Relaxed surfaces of Ta5W4 (I4/mmm)

Miller indices refer to the conventional cell with roughly a = 3.2 Å, c = 29.2 Å. A slab's termination, or an adsorbate's site, needn't be the most stable one. Unless it was free, the lattice is the bulk crystal's, which may come from another functional.

A (001) slab (5 Ta and 4 W atoms), relaxed in r2SCAN:
9
Lattice="3.2343 0 0 0 3.2343 0 0 0 27.7252" pbc="T T F"
Ta 0 0 7.584
W 1.617 1.617 8.987
Ta 0 0 10.659
W 1.617 1.617 12.258
Ta 0 0 13.863
W 1.617 1.617 15.467
Ta 0 0 17.067
W 1.617 1.617 18.738
Ta 0 0 20.142

A (110) slab (25 Ta and 20 W atoms), relaxed in r2SCAN:
45
Lattice="4.574 0 0 -2.287 14.5684 0 0 0 24.048" pbc="T T F"
Ta 0 0 7.517
W 2.286 1.597 7.515
Ta 0 3.201 7.519
W 2.286 4.826 7.511
Ta -0.001 6.367 7.498
Ta 2.288 8.201 7.498
W 0.001 9.742 7.511
Ta 2.287 11.368 7.519
W 0.001 12.971 7.515
Ta 2.287 0 9.748
W 0 1.608 9.737
Ta 2.287 3.22 9.742
W 0 4.844 9.727
Ta 2.287 6.421 9.726
Ta 0 8.147 9.726
W 2.287 9.724 9.727
Ta 0 11.348 9.742
W 2.287 12.96 9.737
Ta 0 0 12.024
W 2.287 1.61 12.024
Ta 0 3.224 12.024
W 2.287 4.849 12.024
Ta 0 6.418 12.024
Ta 2.287 8.151 12.024
W 0 9.72 12.024
Ta 2.287 11.344 12.024
W 0 12.958 12.024
Ta 2.287 0 14.3
W 0 1.608 14.311
Ta 2.287 3.22 14.306
W 0 4.844 14.321
Ta 2.287 6.421 14.322
Ta 0 8.147 14.322
W 2.287 9.724 14.321
Ta 0 11.348 14.306
W 2.287 12.96 14.311
Ta 0 0 16.531
W 2.286 1.597 16.533
Ta 0 3.201 16.529
W 2.286 4.826 16.537
Ta -0.001 6.367 16.55
Ta 2.288 8.201 16.55
W 0.001 9.742 16.537
Ta 2.287 11.368 16.529
W 0.001 12.971 16.533

A (109) slab (25 Ta and 20 W atoms), relaxed in r2SCAN:
45
Lattice="3.2343 0 0 -1.6172 20.5929 0 0 0 24.1404" pbc="T T F"
Ta 0 4.481 7.48
W 1.617 2.292 7.568
Ta 1.618 6.967 7.552
W 0 9.185 7.553
Ta 1.617 11.464 7.562
W 0 13.738 7.562
Ta 1.617 16.011 7.565
W 0 18.286 7.562
Ta 1.617 20.551 7.559
Ta 0 2.257 9.748
Ta 1.617 4.618 9.783
W 0 6.896 9.752
Ta 1.617 9.177 9.788
W 0 11.46 9.782
Ta 1.617 13.736 9.793
W 0 16.009 9.787
Ta 1.617 18.285 9.792
W 0 20.571 9.771
Ta 1.617 20.554 12.037
Ta 1.617 2.345 12.104
W 0 4.605 12.05
Ta 1.617 6.887 12.055
W 0 9.168 12.066
Ta 1.617 11.449 12.07
W 0 13.731 12.074
Ta 1.617 16.012 12.085
W 0 18.294 12.09
Ta 1.617 4.614 14.349
Ta 1.617 9.163 14.347
Ta 1.617 0.049 14.392
W 0 2.328 14.369
W 0 6.89 14.354
W 0 11.439 14.358
Ta 1.617 13.722 14.353
W 0 16.003 14.388
Ta 1.617 18.281 14.358
W 0 0.014 16.573
Ta 1.617 2.348 16.582
W 0 4.613 16.579
Ta 1.618 6.888 16.575
W 0 9.161 16.579
Ta 1.618 11.434 16.579
W 0 13.714 16.588
Ta 1.617 15.932 16.588
Ta 0 18.418 16.661

A (107) slab (25 Ta and 20 W atoms), relaxed in r2SCAN with the first 16 atoms held:
45
Lattice="3.2343 0 0 -1.6172 18.4495 0 0 0 27.3593" pbc="T T F"
W 0 2.298 11.676
Ta 1.617 0.032 11.964
W 1.617 16.211 12.247
Ta 0 13.975 12.558
Ta 1.617 11.606 12.765
W 0 9.37 13.076
Ta 1.617 7.1 13.36
W 0 4.834 13.647
Ta 1.617 2.574 13.939
W 0 0.314 14.23
Ta 0 16.497 14.517
W 1.617 14.227 14.801
Ta 0 11.991 15.112
Ta 1.617 9.622 15.319
W 0 7.386 15.63
Ta 1.617 5.115 15.913
Ta 1.617 15.496 7.744
Ta 0 17.82 7.661
W -0.002 13.31 8.045
Ta 1.615 11.042 8.315
W -0.002 8.803 8.591
Ta 1.616 6.563 8.876
W -0.001 4.328 9.143
Ta 1.617 2.109 9.407
W 1.617 18.214 9.668
Ta -0.001 15.926 10.02
Ta 1.617 13.573 10.235
W 0 11.337 10.521
Ta 1.616 9.075 10.81
W 0 6.811 11.085
Ta 1.617 4.558 11.383
W 0.001 2.858 16.213
Ta 1.618 0.601 16.489
W 1.617 16.799 16.79
Ta 0 14.555 17.051
W 1.617 12.272 17.333
Ta 0 9.99 17.675
Ta 1.617 7.524 17.914
W 0.001 5.35 18.153
Ta 1.619 3.118 18.423
W 0.001 0.875 18.705
Ta 0.001 17.091 18.999
W 1.618 14.86 19.27
Ta 0 12.604 19.536
W 1.618 10.449 19.657

A (112) slab (25 Ta and 20 W atoms), relaxed in r2SCAN:
45
Lattice="4.574 0 0 0 14.7469 0 0 0 25.9263" pbc="T T F"
Ta 0 7.925 7.65
W 2.287 9.437 7.808
Ta 0 10.954 8.033
W 2.287 12.555 8.271
Ta 0 14.085 8.516
W 2.287 0.892 8.755
Ta 0 2.463 9
W 2.287 4.043 9.222
Ta 0 5.563 9.442
Ta 2.287 7.321 9.59
W 0 8.923 9.969
Ta 2.287 10.523 10.224
W 0 12.118 10.467
Ta 2.287 13.703 10.726
W 0 0.543 10.964
Ta 2.287 2.137 11.22
W 0 3.731 11.455
Ta 2.287 5.289 11.68
Ta 0 6.979 11.962
W 2.287 8.523 12.195
Ta 0 10.146 12.466
W 2.287 11.737 12.715
Ta 0 13.328 12.963
W 2.287 0.172 13.211
Ta 0 1.764 13.46
W 2.287 3.387 13.732
Ta 0 4.93 13.964
Ta 2.287 6.62 14.247
W 0 8.178 14.471
Ta 2.287 9.772 14.706
W 0 11.366 14.962
Ta 2.287 12.954 15.2
W 0 14.538 15.459
Ta 2.287 1.386 15.703
W 0 2.986 15.957
Ta 2.287 4.589 16.336
Ta 0 6.346 16.485
W 2.287 7.866 16.704
Ta 0 9.447 16.926
W 2.287 11.017 17.171
Ta 0 12.571 17.41
W 2.287 14.101 17.655
Ta 0 0.956 17.893
W 2.287 2.472 18.118
Ta 0 3.984 18.276
